Relaxed structures: P42/mnm MoO2(101) on P-3m1 CaI2(0001)

5 cells of MoO2(101) on 8 of CaI2(0001), with [1-2-1] along [5-4-10]; the film is strained by +4.8% and −4.0% in the plane and +0.3% along its normal. The learned potential PET-MAD placed the film on the substrate, for up to three pairs of terminations. DFT then relaxed up to 6 Å on each side of the interface, with the rest of the substrate held and the rest of the film rigid, and the same atoms of each slab alone.

The strained slab of P42/mnm MoO2(101) alone (50 Mo and 100 O atoms), relaxed in r2SCAN+rVV10:
150
Lattice="-2.2363 11.6202 0 -11.1816 -3.8734 0 0 0 24" pbc="T T F"
O -10.292 -1.433 6.615
O -1.054 0.451 6.65
O -6.266 2.44 6.615
O -11.34 4.325 6.65
O -4.184 4.324 6.65
O -9.397 6.314 6.615
O -2.241 6.314 6.615
O -7.315 8.198 6.65
O -5.372 10.187 6.615
O -8.21 0.45 6.65
Mo -4.907 -1.505 7.174
Mo -8.527 -1.243 7.226
Mo -8.038 2.367 7.175
Mo -0.882 2.368 7.174
Mo -11.658 2.632 7.227
Mo -4.502 2.631 7.226
Mo -11.168 6.242 7.174
Mo -4.012 6.241 7.174
Mo -7.632 6.505 7.226
Mo -3.607 10.378 7.226
O -5.195 0.221 7.816
O -8.326 4.094 7.816
O -1.17 4.094 7.816
O -11.456 7.969 7.815
O -4.3 7.968 7.816
O -6.921 -2.015 7.858
O -10.052 1.859 7.857
O -2.896 1.859 7.858
O -6.027 5.732 7.858
O -2.001 9.606 7.858
O -7.543 1.498 8.866
O -0.387 1.498 8.865
O -10.674 5.372 8.865
O -3.518 5.372 8.865
O -6.649 9.245 8.865
O -9.235 -0.837 8.957
O -12.366 3.036 8.957
O -5.209 3.036 8.957
O -8.34 6.909 8.957
O -4.315 10.783 8.957
Mo -9.831 -2.81 9.678
Mo -9.358 1.108 9.69
Mo -5.806 1.063 9.678
Mo -2.201 1.108 9.69
Mo -8.936 4.936 9.678
Mo -1.78 4.936 9.678
Mo -12.488 4.982 9.69
Mo -5.332 4.981 9.69
Mo -4.911 8.81 9.678
Mo -8.463 8.855 9.69
O -6.252 -0.852 10.216
O -9.383 3.022 10.216
O -2.227 3.022 10.216
O -12.514 6.895 10.216
O -5.357 6.895 10.216
O -11.182 0.757 10.251
O -4.026 0.757 10.251
O -7.157 4.63 10.251
O -10.288 8.504 10.251
O -3.132 8.504 10.251
O -10.141 -1.718 11.312
O -8.332 0.555 11.274
O -1.176 0.556 11.274
O -6.115 2.155 11.312
O -11.463 4.429 11.274
O -4.306 4.429 11.274
O -9.246 6.029 11.312
O -2.09 6.029 11.312
O -7.437 8.302 11.274
O -5.221 9.902 11.312
Mo -10.603 -3.629 11.873
Mo -10.156 0.247 11.873
Mo -6.577 0.244 11.873
Mo -2.999 0.247 11.873
Mo -9.708 4.118 11.873
Mo -6.13 4.12 11.873
Mo -2.552 4.118 11.873
Mo -9.261 7.993 11.873
Mo -5.683 7.991 11.873
Mo -2.105 7.993 11.873
O -7.138 -1.714 12.563
O -10.269 2.16 12.563
O -3.113 2.16 12.563
O -6.243 6.033 12.563
O -2.218 9.906 12.563
O -4.796 -0.226 12.674
O -7.927 3.648 12.674
O -0.77 3.648 12.674
O -11.057 7.521 12.674
O -3.901 7.521 12.674
O -9.504 -0.561 13.578
O -2.348 -0.561 13.578
O -5.478 3.313 13.578
O -8.609 7.186 13.578
O -1.453 7.186 13.578
O -11.204 -2.931 13.692
O -7.179 0.943 13.692
O -10.31 4.816 13.692
O -3.154 4.816 13.692
O -6.285 8.69 13.692
Mo -11.271 -1.091 14.403
Mo -4.115 -1.091 14.403
Mo -7.79 -0.962 14.402
Mo -7.245 2.782 14.403
Mo -10.921 2.912 14.402
Mo -3.765 2.912 14.402
Mo -10.376 6.656 14.403
Mo -3.22 6.656 14.403
Mo -6.895 6.785 14.402
Mo -2.87 10.658 14.402
O -11.291 0.934 14.929
O -4.134 0.934 14.929
O -7.265 4.808 14.929
O -10.396 8.681 14.929
O -3.24 8.681 14.929
O -5.981 -1.287 14.959
O -9.112 2.586 14.959
O -1.956 2.586 14.959
O -12.243 6.46 14.959
O -5.087 6.46 14.959
O -10.344 -1.648 16.143
O -8.18 0.045 16.098
O -1.024 0.045 16.098
O -6.319 2.226 16.143
O -11.311 3.919 16.098
O -4.154 3.918 16.098
O -9.45 6.099 16.143
O -2.293 6.099 16.143
O -7.285 7.792 16.098
O -5.424 9.973 16.143
Mo -8.473 -2.015 16.547
Mo -11.604 1.859 16.547
Mo -4.447 1.859 16.547
Mo -7.578 5.732 16.547
Mo -3.553 9.606 16.547
Mo -5.089 -1.706 16.594
Mo -8.22 2.167 16.594
Mo -1.064 2.167 16.594
Mo -11.351 6.041 16.594
Mo -4.195 6.041 16.594
O -4.973 0.059 17.204
O -8.104 3.932 17.204
O -0.948 3.932 17.204
O -11.235 7.806 17.204
O -4.079 7.806 17.204
O -6.841 -2.035 17.432
O -9.972 1.838 17.432
O -2.815 1.838 17.432
O -5.946 5.712 17.432
O -1.921 9.585 17.432
